Relaxed structures: Cmcm NbB(001) on Pnma SnSe(100)

4 cells of NbB(001) on 3 of SnSe(100), with [1-10] along [001]; the film is strained by +0.1% and −1.2% in the plane and +0.3% along its normal. The learned potential PET-MAD placed the film on the substrate, for up to three pairs of terminations. DFT then relaxed up to 6 Å on each side of the interface, with the rest of the substrate held and the rest of the film rigid, and the same atoms of each slab alone.

The interface (32 B, 32 Nb, 24 Se and 24 Sn atoms), relaxed in r2SCAN+rVV10:
112
Lattice="0 4.6081 0 -12.3366 0 0 0 0 48" pbc="T T F"
Sn -9.268 4.126 7.236
Sn -5.156 4.126 7.236
Sn -1.044 4.126 7.236
Se -11.324 2.27 7.541
Se -7.212 2.27 7.541
Se -3.1 2.27 7.541
Se -9.27 4.575 9.938
Se -5.158 4.575 9.938
Se -1.046 4.575 9.938
Sn -11.327 1.81 10.241
Sn -7.215 1.81 10.241
Sn -3.103 1.81 10.241
Sn -9.252 2.869 13
Sn -5.14 2.869 13
Sn -1.028 2.869 13
Se -11.309 0.089 13.336
Se -7.196 0.089 13.336
Se -3.084 0.089 13.336
Se -9.252 2.393 15.725
Se -5.14 2.393 15.725
Se -1.028 2.393 15.725
Sn -11.309 0.565 16.061
Sn -7.196 0.565 16.061
Sn -3.084 0.565 16.061
Sn -9.252 4.043 18.743
Sn -5.14 4.043 18.743
Sn -1.028 4.043 18.743
Se -11.309 2.216 19.079
Se -7.196 2.216 19.079
Se -3.084 2.216 19.079
Se -9.252 4.519 21.468
Se -5.14 4.519 21.468
Se -1.028 4.519 21.468
Sn -11.309 1.739 21.804
Sn -7.196 1.739 21.804
Sn -3.084 1.739 21.804
Sn -5.043 2.985 24.231
Sn -1.105 3.101 24.463
Sn -9.328 2.969 24.636
Se -7.226 0.105 24.741
Se -11.331 0.242 24.736
Se -3.12 0.18 24.921
Se -5.338 2.27 26.957
Sn -6.68 4.478 27.347
Se -0.75 2.545 27.417
Sn -11.259 0.714 27.487
Se -9.332 2.825 27.49
Sn -3.1 4.563 28.194
Nb -11.458 3.423 29.54
Nb -5.276 1.233 29.63
Nb -8.402 4.571 29.632
Nb -2.141 2.29 29.666
B -4.316 3.324 29.849
B -10.516 0.979 29.875
B -7.431 2.126 29.863
B -1.251 4.496 29.85
Nb -6.169 3.463 31.23
B -10.164 0.014 31.296
Nb -3.07 0.015 31.307
Nb -12.326 1.14 31.272
B -7.055 1.17 31.289
Nb -9.245 2.277 31.26
B -3.954 2.358 31.292
B -0.887 3.506 31.284
B -10.515 1.009 32.889
Nb -5.268 1.114 32.853
B -7.428 2.172 32.881
Nb -2.181 2.263 32.865
B -4.353 3.325 32.887
Nb -11.438 3.397 32.852
B -1.258 4.471 32.895
Nb -8.356 4.558 32.852
Nb -9.234 2.287 34.45
Nb -6.154 3.447 34.446
B -10.156 0.062 34.454
Nb -12.318 1.138 34.456
B -7.07 1.217 34.455
B -3.987 2.375 34.458
B -0.898 3.525 34.459
Nb -3.069 4.597 34.457
B -10.517 1.019 36.037
Nb -5.264 1.093 36.037
B -7.433 2.171 36.037
Nb -2.18 2.245 36.037
B -4.349 3.323 36.037
Nb -11.433 3.397 36.037
Nb -8.349 4.549 36.037
B -1.265 4.475 36.037
B -10.158 0.065 37.613
Nb -12.325 1.14 37.632
B -7.074 1.217 37.613
Nb -9.241 2.292 37.632
B -3.99 2.369 37.613
Nb -6.157 3.444 37.632
B -0.906 3.521 37.613
Nb -3.073 4.596 37.632
B -10.526 1.039 39.187
B -7.441 2.191 39.187
B -4.357 3.343 39.187
B -1.273 4.495 39.187
Nb -5.259 1.081 39.254
Nb -2.175 2.233 39.254
Nb -11.427 3.385 39.254
Nb -8.343 4.537 39.254
B -10.187 0.147 40.685
B -7.103 1.299 40.685
B -4.019 2.451 40.685
B -0.935 3.603 40.685
Nb -12.297 1.07 40.769
Nb -9.213 2.222 40.769
Nb -6.129 3.374 40.769
Nb -3.045 4.526 40.769

The strained slab of Cmcm NbB(001) alone (32 B and 32 Nb atoms), relaxed in r2SCAN+rVV10:
64
Lattice="0 4.6081 0 -12.3366 0 0 0 0 25.6" pbc="T T F"
Nb -8.357 0.026 7.311
Nb -5.272 1.177 7.311
Nb -2.188 2.33 7.311
Nb -11.441 3.481 7.311
B -10.47 0.958 7.381
B -7.386 2.11 7.381
B -4.302 3.262 7.381
B -1.218 4.414 7.381
Nb -3.056 0.024 8.796
Nb -12.308 1.176 8.796
Nb -9.224 2.328 8.796
Nb -6.14 3.48 8.796
B -10.131 0.058 8.875
B -7.046 1.21 8.875
B -3.962 2.362 8.875
B -0.878 3.514 8.875
B -10.5 1.041 10.435
Nb -5.257 1.128 10.422
B -7.416 2.193 10.435
Nb -2.173 2.28 10.422
B -4.332 3.345 10.435
Nb -11.425 3.432 10.422
B -1.248 4.497 10.435
Nb -8.341 4.585 10.422
Nb -3.051 0.002 12.005
B -10.142 0.087 12.021
Nb -12.303 1.154 12.005
B -7.058 1.239 12.021
Nb -9.219 2.306 12.005
B -3.973 2.391 12.021
Nb -6.135 3.458 12.005
B -0.889 3.543 12.021
B -10.504 1.035 13.593
Nb -5.251 1.109 13.594
B -7.419 2.187 13.593
Nb -2.167 2.261 13.594
B -4.335 3.339 13.593
Nb -11.419 3.414 13.594
B -1.251 4.491 13.593
Nb -8.335 4.566 13.594
Nb -3.059 0.004 15.189
B -10.145 0.081 15.169
Nb -12.312 1.156 15.189
B -7.06 1.233 15.169
Nb -9.228 2.308 15.189
B -3.976 2.385 15.169
Nb -6.144 3.46 15.189
B -0.892 3.537 15.169
B -10.512 1.055 16.744
B -7.428 2.207 16.744
B -4.344 3.359 16.744
B -1.26 4.511 16.744
Nb -5.245 1.097 16.811
Nb -2.161 2.249 16.811
Nb -11.414 3.401 16.811
Nb -8.329 4.553 16.811
B -10.174 0.164 18.241
B -7.09 1.316 18.241
B -4.005 2.468 18.241
B -0.921 3.62 18.241
Nb -12.284 1.086 18.326
Nb -9.2 2.238 18.326
Nb -6.115 3.39 18.326
Nb -3.031 4.542 18.326
